Relaxed structures from a DFT study of interstitial P in InP (F-43m)

They can include metastable forms, forms that only their symmetry keeps from distorting, and reference structures, such as a clean host or a free molecule. Many lattices were held, and may come from another functional. Learned potentials proposed many of the starting structures, and made any amorphous part.

A supercell with the defect (108 In and 109 P atoms, net moment 1 μB), relaxed in HSE06:
217
Lattice="0 0 17.7201 0 17.7203 0 -17.7203 0 0" pbc="T T T"
In -0.008 11.825 0.008
In -8.86 14.765 -0.001
In -5.91 17.718 0.011
P -0.526 15.829 0.523
P -10.335 1.477 1.474
P -4.443 1.516 1.46
P -16.164 1.589 1.482
P -7.392 4.439 1.472
P -13.254 4.464 1.481
P -1.473 4.46 1.473
P -16.239 7.392 1.475
P -10.337 7.378 1.481
P -4.436 7.387 1.476
P -13.271 10.322 1.47
P -7.433 10.291 1.493
P -1.479 10.332 1.478
P -4.55 13.162 1.509
P -16.219 13.265 1.491
P -10.34 13.292 1.475
P -13.29 16.249 1.464
P -7.385 16.24 1.482
P -2.032 15.782 2.027
In -17.716 2.996 2.949
In -11.821 14.768 2.95
In -14.775 17.714 2.926
In -8.861 0.001 2.956
In -11.814 2.947 2.954
In -5.922 2.973 2.956
In -14.761 5.917 2.951
In -8.867 5.902 2.956
In -2.959 5.92 2.959
In -5.921 8.845 2.962
In -17.718 8.862 2.958
In -11.807 8.855 2.956
In -14.745 11.784 2.95
In -8.874 11.812 2.958
In -2.97 11.776 2.97
In -5.921 14.761 2.971
In -3.066 0.112 3.066
In -17.689 14.581 3.118
P -13.302 1.467 4.422
P -7.385 1.478 4.432
P -1.46 1.516 4.442
P -16.237 4.447 4.437
P -10.34 4.424 4.431
P -4.433 4.436 4.432
P -13.284 7.384 4.432
P -7.395 7.373 4.439
P -1.476 7.387 4.436
P -16.236 10.324 4.439
P -10.343 10.334 4.437
P -13.292 13.287 4.428
P -7.399 13.281 4.442
P -16.261 16.246 4.42
P -10.34 16.243 4.428
P -4.45 10.31 4.45
P -1.508 13.165 4.547
P -4.493 16.247 4.492
In -11.818 0 5.902
In -14.767 2.951 5.903
In -8.862 2.953 5.905
In -2.956 2.973 5.921
In -17.719 5.915 5.913
In -11.811 5.905 5.905
In -5.914 5.903 5.914
In -2.962 8.845 5.921
In -14.759 8.854 5.909
In -8.865 8.859 5.91
In -11.818 11.814 5.91
In -5.916 11.808 5.916
In -14.771 14.765 5.901
In -8.873 14.762 5.911
In -2.971 14.761 5.92
In -0.011 17.718 5.909
In -5.95 -0.001 5.95
In -17.71 11.734 5.981
P -16.246 1.475 7.379
P -10.336 1.474 7.378
P -4.431 1.478 7.385
P -13.288 4.43 7.377
P -7.387 4.423 7.387
P -1.473 4.439 7.391
P -16.24 7.388 7.388
P -10.338 7.381 7.385
P -4.439 7.372 7.395
P -13.29 10.335 7.385
P -7.391 10.332 7.391
P -1.492 10.292 7.432
P -16.242 13.285 7.388
P -10.343 13.286 7.388
P -4.441 13.281 7.398
P -13.294 16.242 7.379
P -7.406 16.23 7.406
P -1.482 16.24 7.384
In -11.806 2.959 8.848
In -14.765 0.001 8.856
In -8.86 0.005 8.86
In -2.956 0.001 8.861
In -17.718 2.954 8.859
In -5.904 2.953 8.862
In -14.758 5.912 8.851
In -8.858 5.907 8.858
In -2.956 5.902 8.867
In -17.712 8.843 8.886
In -11.811 8.862 8.859
In -5.911 8.859 8.865
In -14.761 11.814 8.862
In -8.864 11.813 8.864
In -2.958 11.812 8.873
In -11.819 14.765 8.858
In -5.911 14.763 8.872
In 0 14.765 8.86
P -13.278 1.481 10.319
P -7.377 1.474 10.336
P -1.474 1.476 10.335
P -16.239 4.442 10.32
P -10.332 4.43 10.332
P -4.43 4.424 10.339
P -13.287 7.388 10.333
P -7.385 7.381 10.338
P -1.481 7.378 10.337
P -16.241 10.342 10.339
P -10.338 10.336 10.338
P -4.437 10.334 10.342
P -13.29 13.289 10.336
P -7.388 13.286 10.342
P -1.476 13.292 10.34
P -16.242 16.245 10.333
P -10.317 16.233 10.316
P -4.428 16.243 10.34
In -17.709 0.008 11.812
In -11.767 0.012 11.767
In -5.901 0 11.818
In -2.954 2.946 11.815
In -14.75 2.974 11.783
In -8.848 2.959 11.806
In -17.709 5.923 11.797
In -11.804 5.915 11.804
In -5.905 5.904 11.81
In -14.759 8.869 11.81
In -8.859 8.862 11.811
In -2.956 8.854 11.806
In -17.714 11.822 11.819
In -11.813 11.816 11.813
In -5.91 11.814 11.818
In -14.77 14.764 11.813
In -8.858 14.765 11.818
In -2.95 14.768 11.822
P -13.213 16.232 13.212
P -16.221 1.504 13.256
P -10.319 1.481 13.278
P -4.421 1.466 13.303
P -13.278 4.439 13.277
P -7.377 4.429 13.288
P -1.482 4.464 13.254
P -16.238 7.394 13.282
P -10.333 7.388 13.287
P -4.432 7.383 13.283
P -13.291 10.345 13.291
P -7.385 10.335 13.29
P -1.47 10.321 13.271
P -16.253 13.304 13.303
P -10.336 13.289 13.29
P -4.428 13.286 13.292
P -7.379 16.242 13.293
P -1.464 16.248 13.29
In -14.634 0.046 14.634
In -17.693 3.02 14.701
In -11.783 2.974 14.749
In -14.749 5.925 14.749
In -2.95 11.783 14.746
In -8.857 0.001 14.765
In -5.903 2.951 14.766
In -8.851 5.911 14.757
In -2.951 5.917 14.761
In -17.714 8.866 14.764
In -11.811 8.869 14.759
In -5.91 8.853 14.758
In -14.768 11.824 14.767
In -8.862 11.814 14.76
In -17.703 14.811 14.803
In -11.813 14.764 14.769
In -5.902 14.765 14.77
In -2.925 17.714 14.777
P -16.083 16.324 16.083
P -13.256 1.504 16.22
P -7.38 1.475 16.246
P -1.479 1.586 16.168
P -10.32 4.442 16.239
P -4.436 4.446 16.237
P -16.228 4.456 16.227
P -13.282 7.394 16.237
P -7.388 7.387 16.239
P -1.475 7.392 16.239
P -16.247 10.347 16.247
P -10.339 10.342 16.24
P -4.44 10.324 16.235
P -7.388 13.284 16.242
P -1.492 13.266 16.22
P -10.334 16.245 16.241
P -13.303 13.303 16.252
P -4.421 16.245 16.261
In -17.468 0.305 17.476
In -11.811 0.008 17.709
In -14.7 3.021 17.692
In -8.859 2.954 17.718
In -2.948 2.994 17.716
In -17.709 5.923 17.709
In -11.797 5.923 17.709
In -5.913 5.915 17.718
In -8.886 8.842 17.712
In -14.765 8.866 17.713
In -2.959 8.862 17.718
In -5.983 11.731 17.71
In -11.818 11.821 17.713
In -3.124 14.578 17.689
In -14.802 14.81 17.702
